Relaxed crystal structures

ErPd5Si (P4/mmm), relaxed in r2SCAN:
{"group": "P4/mmm", "cell": {"a": 3.992, "c": 7.06}, "sites": [["Er", "1a", 0, 0, 0], ["Pd", "1c", 0.5, 0.5, 0], ["Pd", "4i", 0, 0.5, 0.2996], ["Si", "1d", 0.5, 0.5, 0.5]]}

DyPd5Ga (P4/mmm), relaxed in r2SCAN:
{"group": "P4/mmm", "cell": {"a": 4.077, "c": 7.055}, "sites": [["Dy", "1a", 0, 0, 0], ["Pd", "1c", 0.5, 0.5, 0], ["Pd", "4i", 0, 0.5, 0.291], ["Ga", "1d", 0.5, 0.5, 0.5]]}

Pd5TlSi (P4/mmm), relaxed in r2SCAN:
{"group": "P4/mmm", "cell": {"a": 3.993, "c": 7.025}, "sites": [["Tl", "1a", 0, 0, 0], ["Pd", "1c", 0.5, 0.5, 0], ["Pd", "4i", 0, 0.5, 0.3006], ["Si", "1d", 0.5, 0.5, 0.5]]}
